Relaxed structures from a DFT study of Mn at the Σ5 (210)[001] symmetric tilt grain boundary in bcc Mo

They can include metastable forms and reference structures, such as a clean host or a free molecule. Learned potentials proposed many of the starting structures, and made any amorphous part.

A periodic cell (1 Mn and 145 Mo atoms, net moment 3.4 μB), relaxed in r2SCAN with the first 21 atoms held:
146
Lattice="12.6031 0 0 0 7.0453 0 0 0 26.1918" pbc="T T T"
Mo 9.452 1.679 0
Mo 4.401 1.765 0.131
Mo 6.965 1.769 0.29
Mo 2.405 4.184 1.033
Mo 5.536 4.225 1.046
Mo 8.645 4.182 1.039
Mo 11.814 4.15 1.012
Mo 0.781 6.439 1.406
Mo 10.29 6.401 1.434
Mo 7.126 6.347 1.508
Mo 3.927 6.376 1.476
Mo 11.779 6.347 24.684
Mo 2.375 6.376 24.716
Mo 5.52 6.439 24.786
Mo 8.614 6.401 24.758
Mo 0.765 4.225 25.146
Mo 3.897 4.184 25.158
Mo 7.091 4.15 25.18
Mo 10.26 4.182 25.152
Mo 11.94 1.769 25.902
Mo 1.901 1.765 26.061
Mo 11.822 1.419 2.275
Mo 2.43 1.406 2.366
Mo 5.534 1.388 2.485
Mo 8.664 1.394 2.454
Mo 0.815 3.526 3.029
Mo 10.243 3.526 3.043
Mo 3.978 3.535 3.069
Mo 7.097 3.53 3.093
Mo 2.383 5.664 3.698
Mo 5.534 5.655 3.743
Mo 8.685 5.655 3.725
Mo 11.838 5.667 3.663
Mo 0.804 0.693 4.401
Mo 10.267 0.692 4.428
Mo 3.952 0.698 4.452
Mo 7.108 0.696 4.467
Mo 2.38 2.832 5.133
Mo 11.832 2.83 5.108
Mo 5.532 2.836 5.198
Mo 8.681 2.831 5.175
Mo 0.807 4.938 5.811
Mo 3.959 4.941 5.845
Mo 10.258 4.933 5.824
Mo 7.109 4.946 5.869
Mo 2.382 0.001 6.532
Mo 11.832 0 6.508
Mo 5.533 0.001 6.584
Mo 8.685 0 6.566
Mo 0.804 2.105 7.226
Mo 3.955 2.112 7.272
Mo 7.106 2.115 7.281
Mo 10.258 2.106 7.252
Mo 2.383 4.213 7.921
Mo 11.833 4.211 7.9
Mo 5.534 4.215 7.978
Mo 8.683 4.213 7.955
Mo 0.805 6.355 8.627
Mo 10.256 6.352 8.645
Mo 3.964 6.355 8.667
Mo 7.106 6.367 8.711
Mo 2.377 1.385 9.375
Mo 5.525 1.382 9.44
Mo 8.686 1.387 9.417
Mo 11.833 1.387 9.358
Mo 0.793 3.518 10.001
Mo 3.932 3.522 10.046
Mo 10.279 3.515 10.024
Mo 7.109 3.518 10.068
Mo 2.361 5.653 10.638
Mo 11.837 5.662 10.618
Mo 8.76 5.628 10.707
Mo 5.474 5.608 10.779
Mo 0.816 0.704 11.588
Mo 10.177 0.672 11.628
Mo 4.035 0.652 11.655
Mn 7.089 0.605 11.884
Mo 11.838 2.826 12.046
Mo 2.344 2.857 12.052
Mo 5.495 2.944 12.088
Mo 8.716 2.924 12.075
Mo 0.701 5.27 12.796
Mo 10.76 5.288 12.986
Mo 3.186 5.348 13.079
Mo 8.269 5.288 13.22
Mo 5.673 5.288 13.352
Mo 7.076 2.828 14.14
Mo 0.789 2.893 14.106
Mo 3.964 2.866 14.135
Mo 10.201 2.866 14.134
Mo 2.309 0.636 14.526
Mo 11.835 0.611 14.503
Mo 5.461 0.705 14.632
Mo 8.692 0.683 14.613
Mo 0.78 5.625 15.361
Mo 10.18 5.644 15.478
Mo 3.945 5.656 15.538
Mo 7.073 5.68 15.565
Mo 2.361 3.523 16.134
Mo 11.79 3.522 16.125
Mo 5.512 3.531 16.183
Mo 8.626 3.525 16.17
Mo 0.767 1.379 16.756
Mo 3.922 1.398 16.819
Mo 7.071 1.402 16.848
Mo 10.22 1.389 16.798
Mo 2.339 6.358 17.517
Mo 11.801 6.355 17.5
Mo 5.497 6.354 17.564
Mo 8.648 6.353 17.551
Mo 0.772 4.218 18.204
Mo 10.223 4.218 18.237
Mo 3.922 4.219 18.265
Mo 7.072 4.217 18.293
Mo 2.345 2.116 18.92
Mo 8.646 2.11 18.946
Mo 11.797 2.114 18.91
Mo 5.494 2.11 18.958
Mo 0.771 0.004 19.604
Mo 10.221 0.003 19.631
Mo 3.918 0.006 19.656
Mo 7.07 0.004 19.685
Mo 2.346 4.946 20.345
Mo 11.799 4.945 20.328
Mo 5.497 4.939 20.381
Mo 8.648 4.939 20.369
Mo 0.768 2.838 20.993
Mo 10.221 2.835 21.021
Mo 3.917 2.836 21.052
Mo 7.068 2.834 21.084
Mo 2.35 0.699 21.743
Mo 11.797 0.697 21.725
Mo 5.496 0.697 21.788
Mo 8.636 0.694 21.77
Mo 0.771 5.657 22.446
Mo 3.921 5.666 22.493
Mo 7.069 5.67 22.53
Mo 10.221 5.659 22.469
Mo 2.327 3.537 23.122
Mo 8.663 3.53 23.149
Mo 11.812 3.53 23.101
Mo 5.489 3.528 23.164
Mo 0.766 1.388 23.708
Mo 10.24 1.397 23.74
Mo 3.868 1.409 23.821
Mo 7.08 1.423 23.918

A periodic cell (1 Mn and 145 Mo atoms, net moment 2 μB), relaxed in r2SCAN with the first 21 atoms held:
146
Lattice="12.6031 0 0 0 7.0453 0 0 0 26.1918" pbc="T T T"
Mo 9.452 1.679 0
Mo 4.401 1.765 0.131
Mo 6.965 1.769 0.29
Mo 2.405 4.184 1.033
Mo 5.536 4.225 1.046
Mo 8.645 4.182 1.039
Mo 11.814 4.15 1.012
Mo 0.781 6.439 1.406
Mo 10.29 6.401 1.434
Mo 7.126 6.347 1.508
Mo 3.927 6.376 1.476
Mo 11.779 6.347 24.684
Mo 2.375 6.376 24.716
Mo 5.52 6.439 24.786
Mo 8.614 6.401 24.758
Mo 0.765 4.225 25.146
Mo 3.897 4.184 25.158
Mo 7.091 4.15 25.18
Mo 10.26 4.182 25.152
Mo 11.94 1.769 25.902
Mo 1.901 1.765 26.061
Mo 11.826 1.428 2.28
Mo 2.429 1.417 2.377
Mo 5.53 1.396 2.486
Mo 8.665 1.401 2.451
Mo 0.817 3.541 3.044
Mo 10.248 3.536 3.044
Mo 3.974 3.547 3.079
Mo 7.095 3.535 3.087
Mo 2.38 5.679 3.713
Mo 5.527 5.667 3.744
Mo 8.689 5.664 3.715
Mo 11.844 5.68 3.673
Mo 0.808 0.711 4.421
Mo 10.274 0.703 4.422
Mo 3.945 0.712 4.459
Mo 7.107 0.706 4.459
Mo 11.84 2.847 5.124
Mo 8.685 2.846 5.161
Mo 2.378 2.854 5.167
Mo 5.523 2.853 5.195
Mo 0.811 4.955 5.838
Mo 10.268 4.953 5.823
Mo 3.947 4.961 5.864
Mo 7.103 4.958 5.852
Mo 8.689 0.016 6.544
Mo 11.848 0.022 6.527
Mo 2.376 0.02 6.575
Mo 5.518 0.022 6.578
Mo 10.266 2.125 7.243
Mo 0.808 2.132 7.266
Mo 3.946 2.134 7.291
Mo 7.103 2.125 7.266
Mo 8.688 4.233 7.92
Mo 11.842 4.238 7.926
Mo 5.527 4.24 7.972
Mo 2.38 4.251 8.001
Mo 10.264 6.375 8.639
Mo 0.82 6.376 8.681
Mo 3.939 6.376 8.709
Mo 7.099 6.375 8.663
Mo 2.377 1.397 9.434
Mo 5.52 1.411 9.407
Mo 8.681 1.417 9.366
Mo 11.84 1.417 9.372
Mo 7.121 3.542 10.036
Mo 10.241 3.546 10.014
Mo 0.792 3.561 10.059
Mo 3.954 3.56 10.079
Mo 8.683 5.684 10.627
Mo 5.573 5.673 10.723
Mo 11.816 5.68 10.658
Mo 2.384 5.673 10.943
Mo 0.806 0.682 11.619
Mo 7.09 0.697 11.63
Mo 10.263 0.716 11.601
Mo 3.942 0.66 11.655
Mo 2.358 2.901 12.071
Mo 5.561 2.886 12.067
Mo 8.681 2.851 12.056
Mo 11.783 2.889 12.059
Mo 10.091 5.308 12.827
Mo 7.455 5.297 12.938
Mo 0.041 5.346 13.065
Mo 4.888 5.303 13.164
Mn 2.431 4.994 13.57
Mo 0.804 2.812 14.127
Mo 3.908 2.785 14.132
Mo 7.053 2.88 14.131
Mo 10.238 2.899 14.113
Mo 2.34 0.646 14.527
Mo 8.665 0.607 14.5
Mo 11.761 0.633 14.503
Mo 5.537 0.654 14.544
Mo 7.009 5.624 15.439
Mo 10.241 5.615 15.372
Mo 0.786 5.626 15.512
Mo 3.912 5.63 15.546
Mo 8.635 3.506 16.139
Mo 11.81 3.497 16.133
Mo 2.35 3.48 16.168
Mo 5.471 3.491 16.162
Mo 0.769 1.359 16.786
Mo 3.918 1.36 16.812
Mo 7.069 1.365 16.793
Mo 10.213 1.363 16.756
Mo 2.344 6.328 17.53
Mo 5.505 6.333 17.537
Mo 8.642 6.335 17.501
Mo 11.782 6.338 17.503
Mo 0.765 4.191 18.237
Mo 7.071 4.198 18.242
Mo 10.215 4.201 18.209
Mo 3.926 4.189 18.268
Mo 2.346 2.083 18.934
Mo 5.499 2.089 18.94
Mo 8.639 2.095 18.919
Mo 11.787 2.093 18.907
Mo 0.764 7.031 19.622
Mo 7.071 7.032 19.649
Mo 10.207 7.032 19.606
Mo 3.929 7.029 19.653
Mo 2.347 4.926 20.348
Mo 8.642 4.927 20.346
Mo 11.789 4.93 20.327
Mo 5.502 4.922 20.367
Mo 0.764 2.822 21.004
Mo 10.212 2.823 21.006
Mo 3.922 2.818 21.052
Mo 7.069 2.821 21.059
Mo 2.352 0.682 21.748
Mo 11.79 0.685 21.724
Mo 5.5 0.685 21.778
Mo 8.634 0.685 21.755
Mo 0.769 5.645 22.451
Mo 10.215 5.65 22.456
Mo 3.925 5.654 22.491
Mo 7.069 5.663 22.511
Mo 2.328 3.526 23.125
Mo 8.662 3.526 23.138
Mo 11.808 3.521 23.101
Mo 5.492 3.521 23.158
Mo 0.766 1.381 23.709
Mo 10.236 1.391 23.735
Mo 3.873 1.401 23.821
Mo 7.082 1.418 23.909

A periodic cell (1 Mn and 145 Mo atoms, net moment 2.8 μB), relaxed in r2SCAN with the first 21 atoms held:
146
Lattice="12.6031 0 0 0 7.0453 0 0 0 26.1918" pbc="T T T"
Mo 9.452 1.679 0
Mo 4.401 1.765 0.131
Mo 6.965 1.769 0.29
Mo 2.405 4.184 1.033
Mo 5.536 4.225 1.046
Mo 8.645 4.182 1.039
Mo 11.814 4.15 1.012
Mo 0.781 6.439 1.406
Mo 10.29 6.401 1.434
Mo 7.126 6.347 1.508
Mo 3.927 6.376 1.476
Mo 11.779 6.347 24.684
Mo 2.375 6.376 24.716
Mo 5.52 6.439 24.786
Mo 8.614 6.401 24.758
Mo 0.765 4.225 25.146
Mo 3.897 4.184 25.158
Mo 7.091 4.15 25.18
Mo 10.26 4.182 25.152
Mo 11.94 1.769 25.902
Mo 1.901 1.765 26.061
Mo 11.821 1.419 2.28
Mo 2.432 1.408 2.373
Mo 5.535 1.385 2.486
Mo 8.665 1.394 2.456
Mo 0.817 3.523 3.03
Mo 10.245 3.528 3.044
Mo 3.98 3.533 3.073
Mo 7.099 3.527 3.091
Mo 2.385 5.661 3.701
Mo 8.688 5.654 3.727
Mo 11.841 5.665 3.671
Mo 5.534 5.653 3.751
Mo 0.808 0.691 4.408
Mo 10.271 0.688 4.425
Mo 3.953 0.693 4.454
Mo 7.11 0.693 4.47
Mo 2.384 2.832 5.15
Mo 11.839 2.826 5.116
Mo 5.533 2.832 5.202
Mo 8.686 2.831 5.177
Mo 0.812 4.931 5.814
Mo 10.264 4.931 5.829
Mo 3.961 4.938 5.853
Mo 7.112 4.938 5.866
Mo 2.387 7.041 6.543
Mo 11.84 7.043 6.516
Mo 5.538 -0.001 6.588
Mo 8.691 7.041 6.567
Mo 0.812 2.102 7.235
Mo 3.957 2.103 7.277
Mo 7.109 2.108 7.29
Mo 10.265 2.099 7.255
Mo 11.841 4.21 7.904
Mo 2.388 4.218 7.961
Mo 5.54 4.213 7.986
Mo 8.691 4.215 7.965
Mo 0.801 6.355 8.618
Mo 7.116 6.349 8.694
Mo 10.259 6.345 8.657
Mo 3.979 6.354 8.676
Mo 2.389 1.342 9.417
Mo 5.541 1.379 9.43
Mo 8.688 1.382 9.403
Mo 11.838 1.388 9.355
Mo 0.798 3.512 10.001
Mo 3.946 3.505 10.043
Mo 10.284 3.511 10.029
Mo 7.115 3.524 10.07
Mn 2.377 5.639 10.603
Mo 11.87 5.662 10.62
Mo 8.745 5.637 10.743
Mo 5.49 5.634 10.791
Mo 0.848 0.714 11.622
Mo 10.237 0.667 11.624
Mo 7.088 0.607 11.684
Mo 4.01 0.659 11.708
Mo 11.845 2.823 12.043
Mo 2.339 2.907 12.051
Mo 5.499 2.909 12.079
Mo 8.706 2.865 12.062
Mo 0.728 5.301 12.777
Mo 10.769 5.279 12.994
Mo 3.225 5.403 13.022
Mo 8.265 5.28 13.249
Mo 5.69 5.302 13.353
Mo 7.066 2.83 14.134
Mo 0.774 2.925 14.099
Mo 3.948 2.898 14.123
Mo 10.195 2.861 14.128
Mo 11.819 0.62 14.495
Mo 2.305 0.663 14.513
Mo 5.462 0.706 14.58
Mo 8.665 0.678 14.572
Mo 0.768 5.635 15.349
Mo 10.17 5.646 15.472
Mo 3.931 5.662 15.516
Mo 7.065 5.667 15.577
Mo 2.349 3.528 16.131
Mo 11.778 3.525 16.124
Mo 5.501 3.527 16.174
Mo 8.618 3.518 16.165
Mo 0.756 1.386 16.746
Mo 3.909 1.399 16.806
Mo 7.061 1.398 16.833
Mo 10.211 1.387 16.794
Mo 2.329 6.364 17.507
Mo 8.641 6.356 17.543
Mo 11.793 6.359 17.494
Mo 5.484 6.358 17.552
Mo 0.763 4.224 18.197
Mo 10.214 4.22 18.233
Mo 3.913 4.224 18.255
Mo 7.063 4.216 18.29
Mo 2.338 2.118 18.913
Mo 8.637 2.109 18.941
Mo 11.789 2.115 18.904
Mo 5.486 2.111 18.95
Mo 0.765 0.007 19.597
Mo 3.911 0.008 19.649
Mo 10.214 0.004 19.629
Mo 7.062 0.005 19.678
Mo 2.34 4.948 20.338
Mo 11.792 4.947 20.325
Mo 5.489 4.94 20.375
Mo 8.642 4.94 20.364
Mo 0.763 2.84 20.989
Mo 3.912 2.838 21.046
Mo 10.214 2.837 21.018
Mo 7.062 2.834 21.08
Mo 2.345 0.701 21.739
Mo 11.792 0.699 21.722
Mo 5.491 0.698 21.784
Mo 8.631 0.695 21.767
Mo 0.768 5.659 22.444
Mo 3.917 5.667 22.489
Mo 7.064 5.671 22.527
Mo 10.217 5.659 22.467
Mo 2.324 3.538 23.119
Mo 8.66 3.531 23.147
Mo 11.809 3.531 23.099
Mo 5.487 3.529 23.16
Mo 0.764 1.388 23.707
Mo 10.237 1.398 23.738
Mo 3.867 1.41 23.818
Mo 7.076 1.424 23.917

A periodic cell (1 Mn and 145 Mo atoms, net moment 2 μB), relaxed in r2SCAN with the first 21 atoms held:
146
Lattice="12.6031 0 0 0 7.0453 0 0 0 26.1918" pbc="T T T"
Mo 9.452 1.679 0
Mo 4.401 1.765 0.131
Mo 6.965 1.769 0.29
Mo 2.405 4.184 1.033
Mo 5.536 4.225 1.046
Mo 8.645 4.182 1.039
Mo 11.814 4.15 1.012
Mo 0.781 6.439 1.406
Mo 10.29 6.401 1.434
Mo 7.126 6.347 1.508
Mo 3.927 6.376 1.476
Mo 11.779 6.347 24.684
Mo 2.375 6.376 24.716
Mo 5.52 6.439 24.786
Mo 8.614 6.401 24.758
Mo 0.765 4.225 25.146
Mo 3.897 4.184 25.158
Mo 7.091 4.15 25.18
Mo 10.26 4.182 25.152
Mo 11.94 1.769 25.902
Mo 1.901 1.765 26.061
Mo 11.819 1.415 2.28
Mo 2.426 1.403 2.375
Mo 5.529 1.382 2.486
Mo 8.661 1.387 2.454
Mo 0.812 3.521 3.035
Mo 10.242 3.518 3.043
Mo 3.973 3.53 3.074
Mo 7.092 3.519 3.089
Mo 5.525 5.647 3.75
Mo 8.681 5.644 3.725
Mo 2.376 5.657 3.712
Mo 11.835 5.657 3.671
Mo 0.8 0.683 4.414
Mo 10.265 0.676 4.426
Mo 3.943 0.686 4.456
Mo 7.101 0.683 4.467
Mo 11.829 2.815 5.119
Mo 2.373 2.82 5.156
Mo 5.52 2.824 5.202
Mo 8.675 2.817 5.17
Mo 0.801 4.92 5.827
Mo 10.254 4.918 5.829
Mo 3.945 4.929 5.86
Mo 7.097 4.928 5.864
Mo 11.831 7.026 6.523
Mo 2.369 7.029 6.562
Mo 5.514 7.031 6.593
Mo 8.675 7.026 6.559
Mo 10.251 2.078 7.248
Mo 0.797 2.086 7.253
Mo 3.94 2.094 7.283
Mo 7.093 2.089 7.283
Mo 8.672 4.188 7.945
Mo 11.826 4.185 7.917
Mo 2.369 4.196 7.962
Mo 5.518 4.199 7.989
Mo 0.801 6.329 8.658
Mo 3.941 6.334 8.7
Mo 7.083 6.335 8.687
Mo 10.246 6.322 8.652
Mo 2.365 1.362 9.41
Mo 5.512 1.364 9.438
Mo 8.672 1.355 9.396
Mo 11.817 1.353 9.375
Mo 0.765 3.486 10.033
Mo 10.245 3.474 10.016
Mo 3.933 3.506 10.062
Mo 7.108 3.493 10.058
Mo 11.806 5.623 10.647
Mo 8.684 5.623 10.671
Mo 2.305 5.618 10.768
Mo 5.552 5.616 10.812
Mo 0.828 0.646 11.655
Mo 3.945 0.601 11.695
Mo 7.049 0.633 11.684
Mo 10.238 0.639 11.657
Mo 8.691 2.796 12.062
Mo 11.794 2.785 12.057
Mo 2.341 2.882 12.066
Mo 5.527 2.891 12.08
Mn 10.283 4.982 12.611
Mo 0.114 5.314 13.049
Mo 7.875 5.321 13.104
Mo 2.677 5.298 13.282
Mo 5.316 5.302 13.347
Mo 3.946 2.847 14.138
Mo 0.832 2.885 14.124
Mo 7.05 2.882 14.136
Mo 10.236 2.896 14.117
Mo 11.811 0.661 14.54
Mo 2.356 0.698 14.568
Mo 5.526 0.708 14.592
Mo 8.673 0.671 14.563
Mo 10.245 5.671 15.238
Mo 0.828 5.671 15.483
Mo 7.069 5.675 15.52
Mo 3.943 5.679 15.573
Mo 8.655 3.558 16.126
Mo 11.82 3.559 16.11
Mo 2.381 3.539 16.162
Mo 5.499 3.541 16.18
Mo 10.235 1.394 16.749
Mo 0.779 1.41 16.788
Mo 3.939 1.413 16.835
Mo 7.094 1.412 16.817
Mo 2.358 6.372 17.537
Mo 8.676 6.373 17.502
Mo 11.798 6.375 17.48
Mo 5.519 6.37 17.557
Mo 0.782 4.237 18.225
Mo 10.236 4.249 18.178
Mo 3.941 4.23 18.284
Mo 7.092 4.236 18.262
Mo 2.358 2.124 18.934
Mo 8.658 2.13 18.917
Mo 11.804 2.131 18.896
Mo 5.515 2.123 18.955
Mo 0.775 0.019 19.616
Mo 10.226 0.017 19.601
Mo 3.939 0.015 19.664
Mo 7.091 0.019 19.663
Mo 8.66 4.954 20.345
Mo 11.801 4.959 20.317
Mo 2.356 4.955 20.352
Mo 5.515 4.95 20.377
Mo 0.773 2.849 20.999
Mo 10.225 2.852 20.999
Mo 3.931 2.844 21.057
Mo 7.082 2.846 21.067
Mo 11.799 0.708 21.719
Mo 2.359 0.705 21.75
Mo 5.509 0.705 21.786
Mo 8.647 0.707 21.754
Mo 0.775 5.664 22.449
Mo 3.932 5.671 22.498
Mo 7.08 5.679 22.517
Mo 10.226 5.668 22.458
Mo 2.331 3.541 23.124
Mo 8.669 3.54 23.136
Mo 11.813 3.538 23.096
Mo 5.498 3.535 23.16
Mo 0.768 1.394 23.707
Mo 10.242 1.404 23.733
Mo 3.875 1.412 23.823
Mo 7.09 1.427 23.911

A periodic cell (1 Mn and 145 Mo atoms, net moment 2.6 μB), relaxed in r2SCAN with the first 21 atoms held:
146
Lattice="12.6031 0 0 0 7.0453 0 0 0 26.1918" pbc="T T T"
Mo 9.452 1.679 0
Mo 4.401 1.765 0.131
Mo 6.965 1.769 0.29
Mo 2.405 4.184 1.033
Mo 5.536 4.225 1.046
Mo 8.645 4.182 1.039
Mo 11.814 4.15 1.012
Mo 0.781 6.439 1.406
Mo 10.29 6.401 1.434
Mo 7.126 6.347 1.508
Mo 3.927 6.376 1.476
Mo 11.779 6.347 24.684
Mo 2.375 6.376 24.716
Mo 5.52 6.439 24.786
Mo 8.614 6.401 24.758
Mo 0.765 4.225 25.146
Mo 3.897 4.184 25.158
Mo 7.091 4.15 25.18
Mo 10.26 4.182 25.152
Mo 11.94 1.769 25.902
Mo 1.901 1.765 26.061
Mo 11.822 1.42 2.279
Mo 2.431 1.408 2.373
Mo 5.535 1.386 2.485
Mo 8.665 1.393 2.456
Mo 0.816 3.526 3.031
Mo 10.245 3.527 3.046
Mo 3.98 3.534 3.071
Mo 7.099 3.527 3.09
Mo 2.384 5.663 3.702
Mo 5.535 5.654 3.749
Mo 8.687 5.653 3.728
Mo 11.84 5.666 3.668
Mo 0.806 0.692 4.407
Mo 10.271 0.688 4.428
Mo 3.953 0.696 4.451
Mo 7.111 0.695 4.471
Mo 2.382 2.831 5.145
Mo 11.836 2.829 5.115
Mo 5.534 2.836 5.2
Mo 8.686 2.83 5.18
Mo 0.809 4.934 5.819
Mo 3.96 4.941 5.85
Mo 10.263 4.932 5.831
Mo 7.112 4.941 5.865
Mo 11.837 0.002 6.524
Mo 2.384 7.044 6.54
Mo 5.535 0.001 6.591
Mo 8.689 7.041 6.568
Mo 0.805 2.102 7.24
Mo 3.956 2.109 7.274
Mo 7.11 2.109 7.289
Mo 10.263 2.1 7.256
Mo 2.383 4.213 7.931
Mo 11.837 4.207 7.908
Mo 5.537 4.214 7.99
Mo 8.691 4.212 7.964
Mo 0.805 6.351 8.636
Mo 3.967 6.352 8.676
Mo 7.11 6.351 8.695
Mo 10.261 6.35 8.654
Mo 2.383 1.389 9.378
Mo 5.537 1.378 9.436
Mo 8.688 1.381 9.405
Mo 11.835 1.402 9.4
Mo 0.794 3.517 10.008
Mo 10.275 3.511 10.025
Mo 3.942 3.515 10.057
Mo 7.118 3.517 10.074
Mo 2.364 5.645 10.645
Mo 11.836 5.64 10.627
Mo 8.736 5.634 10.721
Mo 5.524 5.623 10.82
Mo 10.236 0.646 11.646
Mo 0.842 0.672 11.614
Mo 3.99 0.645 11.666
Mo 7.088 0.61 11.691
Mn 11.833 2.767 12.025
Mo 2.322 2.865 12.052
Mo 5.515 2.889 12.082
Mo 8.727 2.851 12.059
Mo 0.636 5.266 12.817
Mo 10.676 5.221 12.96
Mo 3.126 5.37 13.1
Mo 8.183 5.286 13.21
Mo 5.621 5.276 13.384
Mo 7.07 2.828 14.135
Mo 10.201 2.841 14.123
Mo 0.785 2.895 14.093
Mo 3.953 2.867 14.126
Mo 11.814 0.627 14.475
Mo 2.303 0.662 14.521
Mo 5.475 0.704 14.596
Mo 8.677 0.674 14.56
Mo 0.786 5.639 15.373
Mo 10.168 5.646 15.454
Mo 3.934 5.662 15.544
Mo 7.067 5.665 15.57
Mo 2.353 3.525 16.125
Mo 11.786 3.53 16.101
Mo 5.501 3.524 16.18
Mo 8.624 3.514 16.157
Mo 0.761 1.392 16.752
Mo 3.915 1.399 16.813
Mo 7.067 1.397 16.832
Mo 10.219 1.389 16.79
Mo 2.332 6.363 17.513
Mo 8.649 6.355 17.537
Mo 11.795 6.358 17.486
Mo 5.492 6.356 17.558
Mo 0.766 4.221 18.197
Mo 10.22 4.219 18.224
Mo 3.917 4.221 18.264
Mo 7.069 4.215 18.288
Mo 2.341 2.118 18.912
Mo 8.643 2.109 18.936
Mo 11.793 2.117 18.897
Mo 5.492 2.11 18.956
Mo 0.766 0.006 19.599
Mo 10.217 0.003 19.624
Mo 3.915 0.007 19.655
Mo 7.069 0.004 19.678
Mo 2.342 4.947 20.34
Mo 11.795 4.947 20.321
Mo 5.494 4.939 20.376
Mo 8.646 4.939 20.361
Mo 0.765 2.84 20.989
Mo 10.217 2.837 21.014
Mo 3.915 2.837 21.051
Mo 7.066 2.834 21.08
Mo 2.348 0.7 21.74
Mo 11.794 0.699 21.72
Mo 5.495 0.696 21.785
Mo 8.635 0.695 21.764
Mo 0.769 5.658 22.444
Mo 3.919 5.666 22.492
Mo 7.068 5.671 22.528
Mo 10.22 5.659 22.465
Mo 2.325 3.538 23.119
Mo 8.662 3.531 23.146
Mo 11.81 3.531 23.098
Mo 5.488 3.529 23.16
Mo 0.765 1.389 23.707
Mo 10.239 1.398 23.737
Mo 3.868 1.409 23.82
Mo 7.079 1.423 23.916

A periodic cell (1 Mn and 146 Mo atoms, net moment 1.1 μB), relaxed in r2SCAN with the first 21 atoms held:
147
Lattice="12.6031 0 0 0 7.0453 0 0 0 26.1918" pbc="T T T"
Mo 9.452 1.679 0
Mo 4.401 1.765 0.131
Mo 6.965 1.769 0.29
Mo 2.405 4.184 1.033
Mo 5.536 4.225 1.046
Mo 8.645 4.182 1.039
Mo 11.814 4.15 1.012
Mo 0.781 6.439 1.406
Mo 10.29 6.401 1.434
Mo 7.126 6.347 1.508
Mo 3.927 6.376 1.476
Mo 11.779 6.347 24.684
Mo 2.375 6.376 24.716
Mo 5.52 6.439 24.786
Mo 8.614 6.401 24.758
Mo 0.765 4.225 25.146
Mo 3.897 4.184 25.158
Mo 7.091 4.15 25.18
Mo 10.26 4.182 25.152
Mo 11.94 1.769 25.902
Mo 1.901 1.765 26.061
Mo 11.839 1.42 2.264
Mo 2.453 1.408 2.361
Mo 8.682 1.391 2.443
Mo 5.554 1.386 2.479
Mo 0.838 3.526 3.014
Mo 10.263 3.524 3.026
Mo 4.004 3.536 3.062
Mo 7.12 3.528 3.084
Mo 11.871 5.669 3.638
Mo 2.418 5.667 3.684
Mo 5.566 5.656 3.735
Mo 8.714 5.656 3.71
Mo 0.848 0.697 4.379
Mo 3.993 0.699 4.441
Mo 10.304 0.691 4.402
Mo 7.143 0.695 4.457
Mo 2.433 2.837 5.116
Mo 11.88 2.835 5.079
Mo 5.578 2.84 5.189
Mo 8.722 2.834 5.154
Mo 0.866 4.94 5.78
Mo 4.017 4.944 5.835
Mo 10.309 4.934 5.788
Mo 7.161 4.945 5.854
Mo 2.448 0.009 6.512
Mo 11.894 0.002 6.459
Mo 8.738 7.044 6.538
Mo 5.593 0.003 6.573
Mo 0.88 2.115 7.189
Mo 10.319 2.114 7.201
Mo 4.024 2.118 7.258
Mo 7.161 2.112 7.272
Mo 2.464 4.222 7.893
Mo 8.751 4.22 7.939
Mo 11.908 4.226 7.851
Mo 5.608 4.224 7.981
Mo 10.329 6.339 8.58
Mo 0.901 6.359 8.577
Mo 7.19 6.348 8.694
Mo 4.051 6.359 8.655
Mo 11.946 1.417 9.236
Mo 8.762 1.389 9.338
Mo 2.471 1.405 9.352
Mo 5.611 1.38 9.423
Mo 0.882 3.53 9.961
Mo 4.024 3.526 10.044
Mo 10.351 3.535 9.983
Mo 7.201 3.519 10.081
Mo 2.46 5.661 10.607
Mo 11.963 5.657 10.557
Mo 8.838 5.641 10.736
Mo 5.619 5.628 10.832
Mo 10.556 0.71 11.287
Mo 0.953 0.715 11.562
Mo 4.065 0.665 11.646
Mo 7.177 0.595 11.665
Mo 8.765 2.753 12.034
Mo 11.925 2.833 11.991
Mo 2.391 2.924 12.053
Mo 5.548 2.902 12.088
Mo 0.709 5.313 12.785
Mo 10.776 5.054 12.887
Mn 9.453 0.093 13.096
Mo 3.153 5.479 13.094
Mo 8.13 5.054 13.303
Mo 5.596 5.309 13.408
Mo 0.755 2.902 14.103
Mo 3.912 2.923 14.137
Mo 6.983 2.831 14.202
Mo 10.144 2.753 14.158
Mo 11.731 0.592 14.528
Mo 2.238 0.664 14.546
Mo 5.349 0.714 14.63
Mo 8.348 0.709 14.905
Mo 0.687 5.627 15.363
Mo 10.07 5.64 15.455
Mo 3.844 5.662 15.584
Mo 6.944 5.656 15.636
Mo 2.277 3.526 16.148
Mo 11.703 3.518 16.112
Mo 5.417 3.528 16.229
Mo 8.553 3.534 16.209
Mo 0.69 1.379 16.769
Mo 3.831 1.405 16.84
Mo 10.142 1.387 16.854
Mo 6.958 1.415 16.956
Mo 11.716 6.346 17.498
Mo 2.253 6.359 17.538
Mo 8.577 6.338 17.611
Mo 5.402 6.358 17.616
Mo 0.697 4.222 18.213
Mo 3.841 4.221 18.299
Mo 7 4.225 18.341
Mo 10.157 4.22 18.254
Mo 2.276 2.118 18.933
Mo 11.742 2.111 18.921
Mo 5.422 2.115 19.002
Mo 8.586 2.113 18.991
Mo 0.71 0.001 19.617
Mo 3.853 0.007 19.681
Mo 7.011 0.002 19.733
Mo 10.166 7.044 19.656
Mo 11.746 4.944 20.338
Mo 2.287 4.943 20.359
Mo 5.44 4.939 20.413
Mo 8.599 4.935 20.403
Mo 0.722 2.837 21.003
Mo 10.181 2.835 21.039
Mo 3.867 2.836 21.075
Mo 7.023 2.835 21.114
Mo 11.762 0.695 21.736
Mo 2.309 0.699 21.752
Mo 5.455 0.696 21.811
Mo 8.601 0.693 21.79
Mo 0.738 5.655 22.457
Mo 3.886 5.665 22.507
Mo 10.193 5.657 22.483
Mo 7.036 5.671 22.555
Mo 2.301 3.535 23.131
Mo 11.789 3.528 23.108
Mo 5.466 3.526 23.178
Mo 8.644 3.525 23.165
Mo 0.747 1.385 23.714
Mo 10.222 1.394 23.749
Mo 3.847 1.407 23.83
Mo 7.061 1.422 23.93
